Relaxed structures: P63/mmc MoS2(0001) on Cmc21 Al4CO4(010)

6 cells of MoS2(0001) on 1 of Al4CO4(010), with [1-100] along [100]; the film is strained by +4.2% and −4.7% in the plane and +1.0% along its normal. The learned potential PET-MAD placed the film on the substrate, for up to three pairs of terminations. DFT then relaxed up to 6 Å on each side of the interface, with the rest of the substrate held and the rest of the film rigid, and the same atoms of each slab alone.

The interface (40 Al, 10 C, 24 Mo, 40 O and 48 S atoms), relaxed in r2SCAN+rVV10:
162
Lattice="5.7319 0 0 0 9.0732 0 0 0 60.48" pbc="T T F"
O 2.862 0.694 7.492
C 5.728 2.744 8.005
Al 1.529 1.727 8.271
Al 4.195 1.728 8.27
Al 2.863 8.577 8.946
O 2.862 2.646 9.101
Al 0.001 4.031 9.313
O 1.36 0.247 9.373
O 4.367 0.248 9.372
O 2.864 7.087 9.923
O 1.375 4.737 10.213
O 4.356 4.735 10.215
Al 5.729 9.025 10.381
Al 2.865 3.7 10.49
Al 1.549 6.362 10.997
Al 4.18 6.361 10.997
O 5.731 1.394 11.432
C 5.729 7.387 11.397
O 2.864 5.92 12.205
C 2.865 2.945 12.285
Al 1.32 1.898 12.577
Al 4.411 1.9 12.577
Al 0 8.337 13.097
O 1.462 0.299 13.401
O 4.27 0.299 13.401
Al 2.866 4.527 13.442
O 0 2.708 13.464
O 1.462 4.835 14.521
O 4.27 4.835 14.521
O 0 7.245 14.458
Al 2.866 9.064 14.48
Al 0 3.8 14.825
Al 1.311 6.432 15.362
Al 4.421 6.432 15.362
O 2.866 1.405 15.61
C 2.866 7.48 15.618
C 0 2.943 16.554
O 0 5.942 16.562
Al 1.555 1.895 16.81
Al 4.177 1.895 16.81
Al 2.866 8.337 17.347
O 1.404 0.299 17.651
O 4.327 0.299 17.651
O 2.866 2.708 17.714
Al 0 4.527 17.692
O 2.866 7.245 18.708
Al 0 9.064 18.73
O 1.404 4.835 18.771
O 4.327 4.835 18.771
Al 2.866 3.8 19.075
Al 1.555 6.432 19.612
Al 4.177 6.432 19.612
O 0 1.405 19.86
C 0 7.48 19.867
C 2.866 2.943 20.804
O 2.866 5.942 20.812
Al 1.311 1.895 21.06
Al 4.421 1.895 21.06
Al 0 8.337 21.597
O 1.462 0.299 21.901
O 4.27 0.299 21.901
Al 2.866 4.527 21.942
O 0 2.708 21.964
O 1.462 4.835 23.021
O 4.27 4.835 23.021
O 0 7.245 22.958
Al 2.866 9.064 22.98
Al 0 3.782 23.323
Al 1.316 6.432 23.846
Al 4.414 6.433 23.845
C 2.865 7.482 24.143
O 2.866 1.383 24.218
C 0.001 2.842 25.024
O 5.73 5.918 24.985
Al 1.554 1.826 25.43
Al 4.179 1.827 25.43
Al 2.867 8.242 25.937
Al 0.002 4.48 26.036
O 1.383 0.208 26.225
O 4.351 0.209 26.224
O 2.866 2.551 26.503
O 1.368 4.781 27.04
O 4.372 4.769 27.05
Al 0 8.573 27.103
O 2.869 7.168 27.311
Al 2.865 4.031 27.483
Al 4.197 6.245 28.139
Al 1.541 6.255 28.144
C 5.73 7.267 28.392
O 2.864 5.22 28.905
S 1.718 0.757 31.275
S 4.584 2.271 31.275
S 1.721 3.769 31.29
S 4.619 5.294 31.301
S 1.735 6.818 31.296
S 4.585 8.327 31.283
Mo 3.607 0.757 32.843
Mo 0.741 2.268 32.842
Mo 3.614 3.785 32.838
Mo 0.76 5.295 32.844
Mo 3.623 6.811 32.844
Mo 0.74 8.32 32.837
S 1.718 0.756 34.396
S 4.585 2.271 34.394
S 1.729 3.777 34.398
S 4.6 5.295 34.399
S 1.732 6.813 34.398
S 4.59 8.323 34.401
S 3.558 0.76 37.507
S 0.692 2.272 37.507
S 3.558 3.784 37.507
S 0.692 5.296 37.507
S 3.558 6.809 37.507
S 0.692 8.321 37.507
Mo 1.668 0.76 39.066
Mo 4.534 2.273 39.066
Mo 1.668 3.785 39.066
Mo 4.534 5.297 39.066
Mo 1.668 6.809 39.066
Mo 4.534 8.321 39.066
S 3.558 0.76 40.626
S 0.692 2.272 40.626
S 3.558 3.784 40.626
S 0.692 5.297 40.626
S 3.558 6.809 40.626
S 0.692 8.321 40.626
S 1.663 0.755 43.765
S 4.528 2.268 43.765
S 1.663 3.78 43.765
S 4.528 5.292 43.765
S 1.663 6.804 43.765
S 4.528 8.316 43.765
Mo 3.553 0.754 45.324
Mo 0.687 2.267 45.324
Mo 3.553 3.779 45.324
Mo 0.687 5.291 45.324
Mo 3.553 6.803 45.324
Mo 0.687 8.315 45.324
S 1.663 0.754 46.883
S 4.529 2.266 46.883
S 1.663 3.779 46.883
S 4.529 5.291 46.883
S 1.663 6.803 46.883
S 4.529 8.315 46.883
S 3.533 0.749 49.947
S 0.667 2.261 49.947
S 3.533 3.773 49.947
S 0.667 5.285 49.947
S 3.533 6.797 49.947
S 0.667 8.309 49.947
Mo 1.645 0.748 51.505
Mo 4.511 2.26 51.505
Mo 1.645 3.772 51.505
Mo 4.511 5.284 51.505
Mo 1.645 6.797 51.505
Mo 4.511 8.309 51.505
S 3.536 0.748 53.065
S 0.67 2.26 53.065
S 3.536 3.772 53.065
S 0.67 5.285 53.065
S 3.536 6.797 53.065
S 0.67 8.309 53.065

The strained slab of P63/mmc MoS2(0001) alone (24 Mo and 48 S atoms), relaxed in r2SCAN+rVV10:
72
Lattice="5.7319 0 0 0 9.0732 0 0 0 35.84" pbc="T T F"
S 1.73 0.747 7.038
S 4.596 2.259 7.038
S 1.73 3.771 7.039
S 4.596 5.284 7.038
S 1.729 6.796 7.038
S 4.596 8.308 7.038
Mo 3.618 0.747 8.594
Mo 0.752 2.259 8.594
Mo 3.618 3.771 8.594
Mo 0.751 5.284 8.594
Mo 3.617 6.796 8.594
Mo 0.751 8.308 8.594
S 1.73 0.746 10.15
S 4.596 2.259 10.15
S 1.73 3.771 10.15
S 4.596 5.283 10.15
S 1.73 6.795 10.15
S 4.596 8.307 10.15
S 3.601 0.74 13.232
S 0.735 2.252 13.232
S 3.601 3.764 13.232
S 0.735 5.276 13.232
S 3.601 6.788 13.232
S 0.735 8.3 13.232
Mo 1.711 0.74 14.79
Mo 4.577 2.252 14.79
Mo 1.711 3.764 14.79
Mo 4.577 5.277 14.79
Mo 1.711 6.789 14.79
Mo 4.577 8.301 14.79
S 3.601 0.74 16.35
S 0.735 2.252 16.35
S 3.601 3.764 16.35
S 0.735 5.276 16.35
S 3.601 6.788 16.35
S 0.735 8.3 16.35
S 1.705 0.735 19.489
S 4.571 2.247 19.489
S 1.705 3.759 19.489
S 4.571 5.272 19.489
S 1.705 6.784 19.489
S 4.571 8.296 19.489
Mo 3.596 0.734 21.048
Mo 0.73 2.246 21.048
Mo 3.596 3.758 21.048
Mo 0.73 5.271 21.048
Mo 3.596 6.783 21.048
Mo 0.73 8.295 21.048
S 1.705 0.734 22.608
S 4.571 2.246 22.608
S 1.705 3.758 22.608
S 4.571 5.27 22.608
S 1.705 6.782 22.608
S 4.571 8.295 22.608
S 3.576 0.728 25.671
S 0.71 2.24 25.671
S 3.576 3.753 25.671
S 0.71 5.265 25.671
S 3.576 6.777 25.671
S 0.71 8.289 25.671
Mo 1.688 0.727 27.23
Mo 4.554 2.24 27.23
Mo 1.688 3.752 27.23
Mo 4.554 5.264 27.23
Mo 1.688 6.776 27.23
Mo 4.554 8.288 27.23
S 3.579 0.728 28.789
S 0.713 2.24 28.789
S 3.579 3.752 28.789
S 0.713 5.264 28.789
S 3.579 6.776 28.789
S 0.713 8.289 28.789
